Relaxed structures from a DFT study of In on Co's site in CoSi (P213)

They can include metastable forms and reference structures, such as a clean host or a free molecule. Learned potentials proposed many of the starting structures, and made any amorphous part.

A periodic cell (Co63InSi64), relaxed in PBEsol:
128
Lattice="0 8.7707 8.7707 8.7707 0 8.7707 8.7707 8.7707 0" pbc="T T T"
Co 5.026 5.034 0.642
In 0.673 0.676 0.674
Co 8.127 7.253 1.52
Co 3.771 2.875 1.551
Co 5.936 3.752 2.838
Co 10.331 8.185 2.787
Co 1.548 3.774 2.874
Si 5.068 5.894 2.883
Co 5.901 8.107 2.86
Si 9.456 10.395 3.109
Si 3.708 3.711 3.709
Co 7.219 5.947 3.734
Si 8.08 8.097 3.688
Co 2.872 1.552 3.772
Co 2.836 5.939 3.751
Co 7.198 10.326 3.759
Co 5.031 0.644 5.027
Co 0.64 5.029 5.032
Co 5.03 5.033 5.031
Co 9.406 5.036 5.023
Co 5.021 9.408 5.035
Si 5.891 2.885 5.07
Si 5.886 7.261 5.081
Si 10.271 7.26 5.075
Co 9.41 9.39 5.07
Si 10.303 11.669 5.118
Co 3.749 2.839 5.937
Co 8.104 2.862 5.903
Si 2.882 5.072 5.892
Si 7.258 5.082 5.887
Co 3.733 7.222 5.946
Co 8.121 7.221 5.931
Co 12.507 7.213 5.931
Si 7.254 9.451 5.902
Si 11.661 9.453 5.908
Co 8.129 11.598 5.933
Co 5.944 3.735 7.221
Co 10.324 3.761 7.2
Co 5.929 8.124 7.22
Co 10.318 8.125 7.22
Co 14.668 8.13 7.192
Co 5.93 12.51 7.211
Co 10.32 12.511 7.231
Si 5.079 5.889 7.26
Si 9.448 5.904 7.256
Co 1.518 8.131 7.251
Si 5.073 10.274 7.258
Si 9.453 10.274 7.275
Si 13.84 10.283 7.257
Si 9.444 14.642 7.265
Co 7.251 1.521 8.129
Si 8.094 3.689 8.082
Co 2.859 5.905 8.105
Co 7.218 5.932 8.123
Co 11.595 5.935 8.131
Si 3.686 8.083 8.096
Si 8.079 8.082 8.081
Si 12.452 8.077 8.079
Co 7.218 10.321 8.124
Co 11.602 10.323 8.128
Si 8.077 12.455 8.075
Si 12.476 12.46 8.08
Co 7.19 14.672 8.128
Co 2.785 10.335 8.184
Co 5.033 5.024 9.407
Co 9.387 5.071 9.412
Si 5.901 7.257 9.45
Si 14.638 7.267 9.446
Co 5.068 9.413 9.389
Co 9.408 9.411 9.41
Co 13.759 9.424 9.395
Si 14.66 11.657 9.436
Co 9.393 13.762 9.422
Si 10.392 3.11 9.458
Si 10.271 7.276 9.454
Si 10.274 11.637 9.457
Si 5.906 11.664 9.452
Si 10.33 15.82 9.496
Co 8.181 2.788 10.333
Si 7.257 5.076 10.273
Si 11.666 5.119 10.305
Co 3.757 7.202 10.325
Co 8.122 7.221 10.32
Co 12.507 7.232 10.322
Si 7.273 9.456 10.273
Si 11.634 9.459 10.276
Si 15.817 9.497 10.332
Co 8.126 11.605 10.322
Co 12.515 11.599 10.318
Si 7.255 13.843 10.281
Si 11.677 13.803 10.281
Si 3.107 9.46 10.394
Co 5.931 8.132 11.597
Co 10.32 8.129 11.604
Si 9.456 10.277 11.635
Co 10.316 12.519 11.598
Co 14.712 12.506 11.591
Si 13.844 14.654 11.646
Si 9.45 5.91 11.662
Si 5.116 10.306 11.668
Si 13.8 10.283 11.678
Si 9.434 14.663 11.656
Co 7.21 5.933 12.509
Si 8.073 8.08 12.453
Si 12.457 8.081 12.477
Co 7.229 10.323 12.509
Co 11.596 10.319 12.517
Si 8.078 12.479 12.459
Si 12.465 12.468 12.466
Si 16.831 12.495 12.48
Co 11.59 14.715 12.505
Si 12.479 16.835 12.494
Si 10.279 7.258 13.842
Co 9.421 9.396 13.761
Si 14.651 11.648 13.846
Si 10.28 11.68 13.802
Co 13.787 13.79 13.789
Si 14.651 16.029 13.827
Si 7.264 9.448 14.64
Co 8.127 7.194 14.67
Si 11.654 9.438 14.662
Co 12.503 11.592 14.713
Si 11.645 13.848 14.652
Si 16.025 13.829 14.652
Si 9.494 10.334 15.818
Si 13.825 14.654 16.027
Si 12.492 12.482 16.833
Si 16.754 16.758 16.757
